Relaxed point defects in BN4S4F3 (P21/c)

Each is one defect in a periodic cell, named by the atoms that it adds and removes. Nearby atoms may have rearranged, and its site needn't be the most stable one. Unless it was free, the lattice is the bulk crystal's, which may come from another functional.

One interstitial B atom (B9F24N32S32, charge +1), loosely relaxed in r2SCAN+rVV10:
97
Lattice="5.9682 0 -10.589 6.8904 -10.1225 -0.0413 -6.8904 -10.1225 0.0413" pbc="T T T"
S 2.546 -6.939 -10.123
S 8.919 -6.695 -10.039
F 5.925 -18.345 -9.752
N 7.744 -5.652 -9.819
S 8.07 -10.865 -9.684
S 1.212 -10.787 -9.664
F 6.036 -8.347 -9.656
N 7.177 -15.503 -9.565
B 1.5 -5.851 -9.083
S 6.433 -5.487 -8.957
N 6.659 -10.539 -8.874
N -0.221 -10.402 -8.922
N 3.42 -7.509 -8.91
N 9.781 -7.134 -8.83
N 9.29 -10.755 -8.668
S 5.953 -15.351 -8.622
N 2.388 -10.72 -8.592
B -0.585 -8.92 -8.565
B 6.322 -9.059 -8.485
S 5.769 -1.607 -8.534
S 5.798 -11.87 -8.4
F 3.853 -4.137 -8.277
F 8.592 -13.466 -8.033
F 0.579 -8.292 -8.046
F 3.703 -14.027 -7.898
F 1.468 -13.481 -7.904
F 7.433 -8.481 -7.864
N 2.099 -5.692 -7.67
F 5.231 -9.101 -7.61
F -1.607 -8.948 -7.623
S 3.295 -6.979 -7.454
B 2.72 -4.13 -7.497
N 6.476 -5.678 -7.42
S 3.081 -16.883 -7.258
B 2.513 -14.056 -7.174
N 6.293 -15.73 -7.14
S 2.54 -10.585 -7.055
S 9.539 -10.623 -7.145
N -0.879 -12.071 -6.965
N 2.166 -15.557 -6.868
N 6.173 -12.25 -6.902
S 0.738 -5.922 -6.358
S 0.684 -15.932 -6.23
F 2.961 -3.916 -6.168
N 8.337 -10.801 -6.131
N 1.257 -10.634 -6.134
F 2.645 -13.372 -5.959
S 7.164 -11.811 -5.793
S 0.062 -11.625 -5.813
S 5.885 -8.472 -4.788
S -1.099 -8.395 -4.741
F 2.923 -6.629 -4.705
N 4.722 -9.515 -4.515
S 4.909 -14.465 -4.407
N -2.25 -9.443 -4.449
S 5.159 -4.342 -4.337
F 2.621 -16.913 -4.152
S 3.467 -9.703 -3.571
N -0.121 -7.978 -3.614
N 6.784 -7.995 -3.622
N 3.713 -4.624 -3.585
N 3.551 -14.774 -3.517
S -3.454 -9.652 -3.445
B 3.212 -6.093 -3.418
N -0.7 -4.489 -3.43
N -0.552 -14.649 -3.243
S 2.872 -3.261 -3.173
B 3.174 -16.23 -3.069
S 2.743 -13.391 -3.082
F 0.972 -11.124 -2.923
F 7.814 -11.077 -2.902
F -1.226 -11.813 -2.764
F 5.627 -11.809 -2.765
F 4.234 -6.849 -2.84
F -2.546 -6.765 -2.619
F 2.076 -6.069 -2.623
S 0.181 -18.472 -2.066
B -0.147 -11.213 -2.102
B 6.687 -11.186 -2.091
S 0.249 -8.375 -2.123
F 2.274 -16.124 -2.001
N 3.625 -9.572 -2.037
N -3.206 -9.591 -1.922
S -0.429 -4.63 -1.907
S -0.398 -14.81 -1.713
N -0.563 -9.756 -1.698
N 6.252 -9.73 -1.693
N -3.7 -12.997 -1.628
N 3.17 -12.986 -1.613
S 4.793 -9.444 -0.964
F 0.119 -11.939 -0.931
S -1.989 -9.511 -0.898
N -1.624 -4.437 -0.885
F 0.074 -1.788 -0.881
N -1.655 -14.57 -0.774
S -2.767 -13.467 -0.486
S 4.2 -13.442 -0.549

One interstitial B atom (B9F24N32S32, charge +3), loosely relaxed in r2SCAN+rVV10:
97
Lattice="5.9682 0 -10.589 6.8904 -10.1225 -0.0413 -6.8904 -10.1225 0.0413" pbc="T T T"
S 8.917 -6.739 -10.053
S 7.992 -10.676 -10.003
S 1.851 -6.974 -10.013
F 6.011 -18.577 -9.749
N 7.636 -16.029 -9.715
F 5.844 -8.386 -9.684
N 7.769 -5.717 -9.686
B 8.997 -12.317 -9.639
S 1.195 -10.931 -9.643
F 8.515 -13.43 -9.077
N 6.611 -10.631 -9.117
N 9.362 -11.089 -8.927
N -0.254 -10.639 -8.889
N 2.797 -7.454 -8.885
N 9.845 -7.269 -8.924
S 6.394 -15.815 -8.775
S 6.546 -5.552 -8.704
S 5.8 -11.972 -8.611
N 2.369 -10.825 -8.573
B 6.204 -9.13 -8.58
B -0.672 -9.172 -8.524
S 5.815 -1.879 -8.495
F 3.931 -14.279 -8.196
F 7.343 -8.608 -7.975
F 1.765 -13.579 -7.793
F -1.839 -9.257 -7.763
F 0.358 -8.559 -7.799
F 4.017 -4.281 -7.754
F 5.17 -9.34 -7.686
S 3.291 -17.065 -7.37
S 9.588 -10.605 -7.354
S 3.134 -7.162 -7.377
B 2.895 -14.215 -7.267
N 6.589 -15.869 -7.239
N 6.75 -5.719 -7.175
N 6.153 -12.257 -7.11
S 2.543 -10.708 -7.04
B 2.928 -4.457 -7.028
N 2.49 -15.7 -6.889
N -0.802 -12.364 -6.93
N 2.318 -5.742 -6.921
N 8.358 -10.871 -6.45
F 2.414 -3.417 -6.381
S 1.061 -15.976 -6.099
F 3.301 -13.548 -6.102
N 1.296 -10.879 -6.084
S 0.836 -5.934 -6.115
S 7.049 -11.608 -5.984
S 0.13 -11.893 -5.782
S 5.727 -8.27 -4.858
S -1.096 -8.432 -4.798
N -2.233 -9.506 -4.538
N 4.593 -9.325 -4.533
F 2.76 -6.747 -4.307
S 5.104 -4.379 -4.317
F 3.019 -16.884 -4.132
S 5.178 -14.437 -4.049
N 6.708 -7.805 -3.742
S -3.495 -9.684 -3.603
N -0.219 -7.941 -3.614
N 3.602 -4.577 -3.637
S 3.391 -9.541 -3.534
N 3.66 -14.665 -3.398
S 2.788 -13.283 -3.258
N -0.641 -14.622 -3.187
F 7.76 -10.931 -3.166
B 3.135 -6.021 -3.164
S 2.799 -3.186 -3.207
B 3.214 -16.139 -2.969
F 0.792 -10.993 -3.049
F 5.591 -11.66 -2.915
N -0.66 -4.432 -2.83
F -1.346 -11.814 -2.701
F 4.224 -6.655 -2.562
B 6.688 -11.037 -2.286
F 2.07 -5.851 -2.289
S 0.203 -18.332 -2.223
F 2.049 -15.99 -2.231
F -2.635 -6.569 -2.185
B -0.254 -11.147 -2.148
N -3.338 -9.577 -2.067
S 0.088 -8.304 -2.109
N 3.638 -9.43 -2.008
N 3.024 -12.611 -1.855
N 6.278 -9.59 -1.853
N -3.803 -12.949 -1.659
N -0.708 -9.705 -1.703
S -0.515 -14.743 -1.646
S -0.591 -4.391 -1.288
F 0.126 -1.65 -1.097
F 0.174 -11.862 -1.003
S -2.186 -9.491 -0.982
S 4.881 -9.303 -1.014
N -1.778 -14.499 -0.735
S 4.112 -12.75 -0.731
S -2.928 -13.445 -0.473
N -1.921 -3.948 -0.485

One interstitial B atom (B9F24N32S32, charge -1), loosely relaxed in r2SCAN+rVV10:
97
Lattice="5.9682 0 -10.589 6.8904 -10.1225 -0.0413 -6.8904 -10.1225 0.0413" pbc="T T T"
S 8.354 -16.631 -10.513
N 7.083 -15.74 -9.982
S 8.715 -6.711 -10.012
N 2.9 -6.051 -9.713
F 5.715 -18.518 -9.646
S 1.179 -10.802 -9.613
S 8.056 -10.667 -9.635
F 5.748 -8.308 -9.58
N 7.612 -5.637 -9.649
N -0.27 -10.517 -8.873
N 6.593 -10.471 -8.884
N 9.719 -7.169 -8.921
S 6.182 -15.74 -8.714
N 2.356 -10.648 -8.551
N 9.222 -10.545 -8.559
S 6.405 -5.446 -8.637
S 5.802 -11.886 -8.506
B -0.712 -9.063 -8.466
S 5.786 -1.768 -8.513
B 6.124 -9.04 -8.444
F 3.893 -3.699 -8.204
F 3.84 -14.061 -8.126
S 3.306 -6.494 -8.133
F 1.637 -13.452 -7.874
F 8.558 -13.361 -7.946
F 0.394 -8.404 -7.941
F 7.206 -8.389 -7.831
F 5.058 -9.203 -7.57
F -1.736 -9.196 -7.522
S 3.23 -16.897 -7.401
N 6.686 -15.708 -7.26
B 2.751 -14.054 -7.267
B 2.799 -3.861 -7.332
N 2.531 -5.371 -7.152
N 6.656 -5.627 -7.121
N -0.811 -12.25 -6.955
N 6.095 -12.278 -7.001
S 2.488 -10.476 -7.019
S 9.379 -10.499 -7.021
N 2.398 -15.544 -6.925
S 1.121 -5.713 -6.306
S 1.006 -15.904 -6.098
F 3.032 -13.374 -6.075
N 1.224 -10.682 -6.092
N 8.119 -10.737 -6.095
F 3.06 -3.228 -6.103
S 0.105 -11.768 -5.805
S 7.012 -11.846 -5.832
S 5.791 -8.509 -4.808
S -1.04 -8.445 -4.663
F 3.259 -17.041 -4.603
N 4.667 -9.581 -4.496
N -2.118 -9.579 -4.396
F 3.023 -6.938 -4.421
S 5.052 -4.386 -4.412
S 5.297 -14.706 -4.236
N 6.74 -8.055 -3.676
N 3.638 -4.739 -3.621
N 3.805 -14.963 -3.506
S -3.397 -9.833 -3.501
S 3.422 -9.757 -3.542
N -0.156 -7.972 -3.483
B 3.226 -16.393 -3.351
N -0.633 -14.607 -3.34
B 3.289 -6.226 -3.252
S 3.057 -13.526 -3.185
S 2.787 -3.396 -3.16
N -0.424 -4.51 -3.106
F 1.915 -16.269 -2.904
F 0.849 -11.059 -2.926
F 5.588 -11.822 -2.78
F 0.905 -1.037 -2.804
F -1.29 -11.865 -2.617
F 4.401 -6.802 -2.616
F -2.85 -7.008 -2.44
F 2.193 -6.2 -2.393
S 0.183 -18.523 -2.125
B 6.636 -11.228 -2.075
B -0.201 -11.208 -2.027
N -3.284 -9.729 -1.961
N 3.599 -9.609 -2.013
S 0.129 -8.361 -1.973
S -0.39 -14.765 -1.818
N 3.081 -13.097 -1.701
N 6.232 -9.753 -1.706
N -3.755 -13.149 -1.617
N -0.666 -9.769 -1.594
S -0.157 -4.687 -1.597
S 4.783 -9.448 -0.96
F 0.189 -11.923 -0.889
S -2.142 -9.542 -0.869
N -1.62 -14.622 -0.831
F -0.042 -1.816 -0.845
N -1.287 -5.11 -0.676
S -2.775 -13.596 -0.499
S 3.402 -13.543 -0.209
B -2.523 -5.068 -0.053

One interstitial B atom (B9F24N32S32, charge -3), loosely relaxed in r2SCAN+rVV10:
97
Lattice="5.9682 0 -10.589 6.8904 -10.1225 -0.0413 -6.8904 -10.1225 0.0413" pbc="T T T"
S 2.011 -6.4 -10.296
S 8.379 -6.828 -10.209
N 7.158 -5.855 -10.12
N 7.599 -15.73 -9.822
B 4.523 -5.492 -9.802
F 5.764 -18.398 -9.673
S 8.01 -10.852 -9.723
S 1.254 -10.631 -9.594
F 5.647 -8.477 -9.567
N 3.391 -6.143 -9.238
N 9.396 -7.079 -9.072
N 6.538 -10.658 -8.979
N -0.24 -10.404 -8.91
S 6.225 -5.196 -8.883
S 6.438 -15.664 -8.793
N 9.186 -10.633 -8.665
S 5.768 -12.065 -8.55
S 5.804 -1.66 -8.576
N 2.384 -10.495 -8.48
B 6.106 -9.225 -8.473
B -0.719 -8.967 -8.488
F 3.74 -14.14 -8.106
F 8.693 -13.353 -7.961
F 1.612 -13.285 -8.045
F 7.232 -8.642 -7.917
F 0.355 -8.309 -7.889
F 4.038 -3.762 -7.898
F -1.783 -9.133 -7.6
S 3.328 -6.581 -7.589
N 6.315 -6.072 -7.554
S 2.863 -16.819 -7.503
F 5.09 -9.408 -7.538
N 6.652 -15.54 -7.271
B 2.568 -14.048 -7.337
B 2.835 -3.834 -7.172
N 2.031 -15.471 -7.057
S 9.329 -10.498 -7.13
N 6.083 -12.406 -7.029
N -0.841 -12.148 -7.016
S 2.479 -10.424 -6.937
N 2.473 -5.303 -6.889
S 0.49 -15.664 -6.331
N 8.085 -10.775 -6.2
S 0.987 -5.526 -6.163
F 2.845 -13.375 -6.126
N 1.187 -10.652 -6.058
F 2.987 -3.104 -5.975
S 6.997 -11.886 -5.894
S 0.066 -11.754 -5.834
S 5.918 -8.528 -4.783
S -1.001 -8.381 -4.745
F 3.021 -17.03 -4.529
N 4.859 -9.672 -4.501
N -2.127 -9.473 -4.51
F 3.181 -6.987 -4.488
S 5.121 -4.42 -4.387
S 5.101 -14.572 -4.195
S 3.596 -10.009 -3.61
S -3.394 -9.774 -3.625
N 6.781 -7.993 -3.614
N -0.103 -7.949 -3.558
N 3.678 -4.773 -3.634
N 3.635 -14.923 -3.517
B 3.185 -16.396 -3.295
N -0.592 -14.697 -3.286
B 3.287 -6.261 -3.3
S 2.829 -3.432 -3.162
F 7.833 -10.985 -3.085
N -0.648 -4.581 -3.073
F 0.865 -11.073 -2.97
S 2.89 -13.549 -2.943
F -1.297 -11.851 -2.752
F 5.768 -11.898 -2.667
F 1.994 -16.372 -2.575
F -2.684 -6.949 -2.553
F 2.076 -6.204 -2.618
F 4.287 -6.839 -2.508
B -0.225 -11.206 -2.115
B 6.832 -11.169 -2.126
N 3.669 -9.862 -2.063
N -3.305 -9.725 -2.078
S 0.165 -18.461 -2.044
S 0.166 -8.378 -2.05
S -0.396 -14.853 -1.76
N -0.676 -9.768 -1.688
N 6.302 -9.765 -1.692
N -3.735 -13.193 -1.612
S -0.19 -4.643 -1.597
N 3.298 -13.284 -1.434
F 0.115 -11.953 -0.977
S 4.812 -9.635 -0.963
S -2.162 -9.544 -0.973
F 0.454 -1.709 -0.964
N -1.623 -14.663 -0.781
S -2.785 -13.638 -0.468
N -1.533 -4.796 -0.511
S 4.415 -13.45 -0.365

One interstitial B atom (B9F24N32S32, charge +2, atomic moments summing to 0.7 μB), loosely relaxed in r2SCAN+rVV10:
97
Lattice="5.9682 0 -10.589 6.8904 -10.1225 -0.0413 -6.8904 -10.1225 0.0413" pbc="T T T"
S 7.999 -10.652 -9.973
S 1.848 -6.98 -10.023
S 8.921 -6.781 -10.023
F 6.003 -18.575 -9.747
N 7.629 -16.04 -9.723
S 1.256 -10.89 -9.656
F 5.85 -8.366 -9.68
N 7.792 -5.725 -9.683
B 8.947 -12.313 -9.575
F 8.474 -13.456 -9.071
N 6.61 -10.609 -9.112
N 9.347 -11.122 -8.872
N -0.203 -10.628 -8.914
N 2.802 -7.455 -8.899
N 9.843 -7.293 -8.883
S 6.39 -15.821 -8.78
S 6.562 -5.563 -8.708
S 5.796 -11.975 -8.624
N 2.421 -10.805 -8.574
B 6.201 -9.128 -8.578
S 5.883 -1.892 -8.564
B -0.656 -9.182 -8.53
F 3.945 -14.281 -8.187
F 7.324 -8.592 -7.951
F 1.784 -13.563 -7.801
F -1.812 -9.293 -7.761
F 0.371 -8.55 -7.81
F 4.012 -4.283 -7.797
F 5.152 -9.322 -7.696
S 3.146 -7.163 -7.393
S 3.286 -17.062 -7.33
B 2.904 -14.21 -7.264
S 9.567 -10.596 -7.306
N 6.597 -15.871 -7.246
N 6.751 -5.719 -7.179
N 6.138 -12.268 -7.107
B 2.934 -4.459 -7.053
N -0.775 -12.376 -6.992
S 2.569 -10.719 -7.037
N 2.492 -15.678 -6.883
N 2.325 -5.745 -6.939
N 8.358 -10.926 -6.377
F 2.429 -3.425 -6.39
S 1.063 -15.977 -6.097
F 3.305 -13.533 -6.1
N 1.303 -10.881 -6.107
S 0.847 -5.936 -6.127
S 7.025 -11.628 -5.969
S 0.125 -11.895 -5.824
S -1.11 -8.424 -4.792
S 5.745 -8.266 -4.843
N -2.238 -9.506 -4.526
N 4.612 -9.334 -4.537
F 2.748 -6.754 -4.33
S 5.07 -4.352 -4.34
F 3.024 -16.872 -4.13
S 5.172 -14.424 -4.053
N 6.708 -7.807 -3.716
N 3.576 -4.585 -3.652
S -3.49 -9.68 -3.573
S 3.395 -9.54 -3.555
N -0.22 -7.931 -3.62
N 3.658 -14.653 -3.398
N -0.665 -14.6 -3.213
S 2.783 -13.274 -3.241
B 3.122 -6.021 -3.186
S 2.787 -3.18 -3.236
F 0.803 -11.01 -3.062
F 7.744 -10.932 -3.131
B 3.214 -16.125 -2.969
F 5.579 -11.671 -2.877
N -0.663 -4.423 -2.837
F -1.342 -11.803 -2.714
F 4.211 -6.661 -2.587
B 6.673 -11.035 -2.254
F 2.057 -5.865 -2.308
S 0.184 -18.334 -2.19
F 2.048 -15.98 -2.232
B -0.245 -11.149 -2.156
F -2.635 -6.55 -2.181
S 0.102 -8.301 -2.114
N -3.312 -9.562 -2.042
N 3.613 -9.429 -2.027
N 3.025 -12.618 -1.831
N 6.252 -9.594 -1.831
S -0.543 -14.726 -1.675
N -3.823 -12.947 -1.681
N -0.679 -9.71 -1.706
S -0.59 -4.393 -1.296
F 0.114 -1.645 -1.061
F 0.179 -11.876 -1.019
S -2.144 -9.467 -0.967
S 4.844 -9.303 -1.015
N -1.809 -14.512 -0.76
S 4.096 -12.771 -0.698
S -2.948 -13.442 -0.5
N -1.919 -3.96 -0.49

One interstitial B atom (B9F24N32S32, charge -2, atomic moments summing to 0.6 μB), loosely relaxed in r2SCAN+rVV10:
97
Lattice="5.9682 0 -10.589 6.8904 -10.1225 -0.0413 -6.8904 -10.1225 0.0413" pbc="T T T"
S 2.017 -6.373 -10.3
S 8.349 -6.836 -10.236
N 7.136 -5.847 -10.139
N 7.605 -15.711 -9.817
B 4.54 -5.487 -9.787
F 5.772 -18.41 -9.679
S 8.002 -10.864 -9.723
S 1.228 -10.661 -9.597
F 5.629 -8.486 -9.557
N 3.403 -6.132 -9.239
N 9.372 -7.082 -9.104
N 6.533 -10.664 -8.979
N -0.254 -10.417 -8.898
S 6.231 -5.19 -8.871
S 6.441 -15.669 -8.787
N 9.177 -10.649 -8.668
S 5.766 -12.072 -8.55
N 2.374 -10.52 -8.501
B 6.105 -9.228 -8.466
B -0.719 -8.971 -8.483
S 5.788 -1.665 -8.547
F 3.755 -14.131 -8.078
F 8.688 -13.361 -7.974
F 1.624 -13.281 -8.014
F 7.238 -8.643 -7.929
F 0.36 -8.321 -7.888
F 4.034 -3.756 -7.902
F -1.787 -9.124 -7.598
S 3.337 -6.58 -7.592
N 6.322 -6.078 -7.552
S 2.869 -16.824 -7.545
F 5.105 -9.416 -7.515
N 6.661 -15.56 -7.264
B 2.579 -14.055 -7.317
B 2.829 -3.835 -7.178
N 2.041 -15.485 -7.069
S 9.327 -10.509 -7.134
N 6.093 -12.417 -7.037
N -0.829 -12.164 -6.997
S 2.487 -10.438 -6.961
N 2.479 -5.307 -6.889
S 0.512 -15.701 -6.331
N 8.079 -10.77 -6.202
S 0.997 -5.542 -6.159
F 2.847 -13.407 -6.087
N 1.21 -10.666 -6.062
F 2.971 -3.102 -5.982
S 7.013 -11.908 -5.904
S 0.098 -11.778 -5.83
S 5.917 -8.476 -4.791
S -1.009 -8.408 -4.745
F 3.088 -17.044 -4.532
N 4.847 -9.615 -4.499
N -2.107 -9.528 -4.51
F 3.185 -6.975 -4.496
S 5.123 -4.418 -4.389
S 5.114 -14.583 -4.191
S 3.573 -9.863 -3.604
S -3.384 -9.792 -3.624
N -0.121 -7.974 -3.555
N 6.783 -7.973 -3.613
N 3.676 -4.763 -3.639
N 3.651 -14.928 -3.508
B 3.217 -16.415 -3.293
N -0.596 -14.699 -3.282
B 3.281 -6.245 -3.309
S 2.835 -3.421 -3.161
F 7.807 -10.999 -3.065
F 0.88 -11.084 -2.963
N -0.65 -4.525 -3.05
S 2.848 -13.586 -2.942
F -1.287 -11.863 -2.759
F 5.704 -11.859 -2.69
F 2.015 -16.403 -2.596
F 2.063 -6.194 -2.635
F -2.651 -6.946 -2.535
F 4.279 -6.826 -2.511
S 0.181 -18.453 -2.057
B -0.216 -11.229 -2.117
B 6.783 -11.166 -2.132
N -3.285 -9.712 -2.081
N 3.671 -9.728 -2.062
S 0.156 -8.393 -2.052
S -0.403 -14.863 -1.756
N -0.668 -9.789 -1.683
N 6.291 -9.743 -1.701
N -3.737 -13.194 -1.605
S -0.178 -4.641 -1.591
N 3.325 -13.255 -1.466
F 0.118 -11.976 -0.98
S -2.151 -9.551 -0.974
S 4.817 -9.533 -0.971
F 0.353 -1.727 -0.96
N -1.631 -14.676 -0.777
S -2.794 -13.655 -0.462
N -1.509 -4.775 -0.502
S 4.375 -13.474 -0.346

One interstitial N atom (B8F24N33S32, charge +1, atomic moments summing to 1.3 μB), loosely relaxed in r2SCAN+rVV10:
97
Lattice="5.9682 0 -10.589 6.8904 -10.1225 -0.0413 -6.8904 -10.1225 0.0413" pbc="T T T"
N 6.9 -15.724 -10.331
S 3.466 -6.868 -10.286
N 7.967 -15.436 -10.236
S 8.878 -6.721 -10.086
N 7.747 -5.65 -9.818
F 5.811 -18.373 -9.599
S 8.116 -10.913 -9.644
S 1.197 -10.783 -9.604
F 6.048 -8.397 -9.639
N 6.681 -10.597 -8.876
N 9.716 -7.248 -8.889
S 6.462 -5.444 -8.92
N -0.23 -10.415 -8.848
N 3.494 -7.2 -8.799
N 9.304 -10.806 -8.588
F 3.585 -14.298 -8.499
N 2.376 -10.705 -8.533
B 6.3 -9.134 -8.469
S 5.773 -1.638 -8.493
S 5.839 -11.953 -8.436
B -0.608 -8.941 -8.443
F 3.715 -4.272 -8.35
F 8.382 -13.828 -8.07
F 0.554 -8.306 -7.965
F 1.523 -13.481 -7.877
F 7.365 -8.535 -7.792
S 5.72 -15.658 -7.704
F 5.168 -9.217 -7.658
F -1.594 -9.024 -7.456
B 2.659 -4.193 -7.457
B 2.67 -14.146 -7.448
N 6.533 -5.608 -7.38
S 3.055 -17.004 -7.322
S 3.336 -6.998 -7.285
S 9.505 -10.661 -7.061
N 2.259 -15.593 -6.967
S 2.543 -10.586 -6.997
N 6.172 -12.315 -6.928
N -0.853 -12.16 -6.943
N 2.363 -5.686 -6.923
N -0.239 -5.812 -6.511
F 3.241 -13.453 -6.381
F 2.964 -3.42 -6.338
S 0.789 -15.848 -6.243
N 8.265 -10.815 -6.094
N 1.267 -10.716 -6.074
S 7.11 -11.853 -5.78
S 0.082 -11.73 -5.782
S 1.147 -5.93 -5.815
S 5.892 -8.453 -4.75
S -1.098 -8.403 -4.651
N 4.766 -9.533 -4.471
S 4.948 -4.327 -4.547
F 3.001 -16.924 -4.398
S 4.998 -14.408 -4.384
N -2.235 -9.471 -4.389
F 3.151 -6.937 -4.42
N 3.541 -4.666 -3.731
N 3.587 -14.724 -3.581
N 6.778 -7.93 -3.592
N -0.729 -14.54 -3.482
S -3.488 -9.677 -3.45
S 3.496 -9.716 -3.547
N -0.192 -7.945 -3.48
B 3.247 -6.13 -3.255
N -0.664 -4.446 -3.346
S 2.684 -3.303 -3.313
B 3.179 -16.196 -3.215
S 2.747 -13.357 -3.158
F 0.902 -11.006 -2.954
F 7.785 -10.99 -2.934
F -1.255 -11.805 -2.732
F 5.625 -11.761 -2.717
F 2.018 -16.126 -2.464
F 4.295 -6.631 -2.487
F 2.051 -6.109 -2.546
F -2.667 -6.678 -2.435
B -0.171 -11.186 -2.092
B 6.694 -11.115 -2.077
S 0.164 -18.4 -2.03
S -0.523 -14.635 -1.955
N 3.625 -9.552 -2.013
S 0.129 -8.339 -1.978
N -3.293 -9.658 -1.915
N -3.858 -12.985 -1.79
S -0.42 -4.528 -1.818
N 3.161 -12.9 -1.701
N 6.25 -9.669 -1.661
N -0.647 -9.76 -1.619
N -1.737 -14.441 -0.966
F 0.184 -11.928 -0.961
S -2.108 -9.64 -0.858
S 4.786 -9.405 -0.931
F 0.132 -1.713 -0.88
N -1.631 -4.271 -0.833
S -2.884 -13.397 -0.659
S 4.172 -13.273 -0.591

One interstitial N atom (B8F24N33S32, charge +3), loosely relaxed in r2SCAN+rVV10:
97
Lattice="5.9682 0 -10.589 6.8904 -10.1225 -0.0413 -6.8904 -10.1225 0.0413" pbc="T T T"
N 8.094 -15.404 -10.495
S 3.289 -7.181 -10.444
N 7.02 -15.623 -10.31
S 8.855 -6.606 -10.062
F 5.884 -18.531 -9.608
S 1.136 -10.942 -9.624
S 8.184 -10.741 -9.588
F 6.049 -8.26 -9.64
N 7.662 -5.716 -9.647
N 9.836 -7.145 -8.986
N 3.183 -7.243 -8.941
N -0.262 -10.589 -8.806
N 6.737 -10.441 -8.831
N 2.368 -10.792 -8.622
S 6.467 -5.49 -8.608
N 9.355 -10.682 -8.513
B 6.33 -8.987 -8.454
S 5.889 -11.812 -8.422
B -0.604 -9.126 -8.427
S 5.779 -1.813 -8.381
F 3.848 -14.213 -8.314
F 8.438 -13.749 -8.32
F 3.755 -4.339 -8.273
S 5.407 -16.275 -8.164
F 1.669 -13.558 -7.956
F 0.544 -8.493 -7.907
F 7.403 -8.345 -7.81
F 5.19 -9.039 -7.657
B 2.586 -4.171 -7.556
F -1.631 -9.13 -7.472
S 3.178 -16.992 -7.366
B 2.808 -14.105 -7.388
S 3.024 -7.077 -7.42
N 6.447 -16.088 -7.128
S 2.598 -10.628 -7.094
N 2.13 -5.7 -7.136
N 6.735 -5.595 -7.087
S 9.54 -10.592 -6.977
N 2.452 -15.609 -6.922
N 6.2 -12.207 -6.922
N -0.741 -12.301 -6.842
F 2.764 -3.478 -6.368
F 3.176 -13.414 -6.249
N 1.377 -10.776 -6.101
S 0.813 -5.874 -6.141
S 1.041 -15.823 -6.032
N 8.291 -10.744 -6.023
S 0.246 -11.825 -5.737
S 7.115 -11.775 -5.745
S 5.839 -8.394 -4.791
S -1.038 -8.487 -4.599
S 4.793 -4.235 -4.58
F 3.175 -16.955 -4.461
N 4.682 -9.439 -4.519
F 2.705 -6.779 -4.501
S 5.139 -14.442 -4.347
N -2.245 -9.451 -4.225
N 3.421 -4.599 -3.724
N 3.7 -14.758 -3.587
N -0.841 -14.499 -3.572
S 3.437 -9.648 -3.568
N 6.753 -7.91 -3.636
N -0.122 -7.964 -3.455
B 3.294 -16.228 -3.259
S -3.467 -9.645 -3.29
B 3.093 -6.082 -3.328
N -0.562 -4.491 -3.26
S 2.833 -13.399 -3.158
S 2.621 -3.233 -3.226
F 5.664 -11.744 -2.809
F 0.864 -10.966 -2.813
F 7.845 -10.987 -2.842
F 4.232 -6.694 -2.812
F 2.108 -16.209 -2.555
F -1.316 -11.677 -2.586
F -2.563 -6.738 -2.463
F 2.056 -6.056 -2.394
S 0.149 -18.397 -2.075
S -0.568 -14.701 -2.06
B 6.679 -11.108 -2.084
B -0.193 -11.154 -1.956
N 3.593 -9.506 -2.034
S 0.239 -8.286 -1.964
N -3.28 -9.479 -1.752
N -3.859 -12.996 -1.696
N 3.23 -12.925 -1.705
N 6.223 -9.654 -1.708
S -0.373 -4.564 -1.724
N -0.626 -9.604 -1.473
N -1.748 -14.551 -1.014
S 4.769 -9.377 -0.967
F 0.019 -1.71 -0.862
F 0.109 -11.857 -0.814
N -1.613 -4.321 -0.77
S -2.067 -9.496 -0.713
S -2.862 -13.494 -0.616
S 4.221 -13.274 -0.573
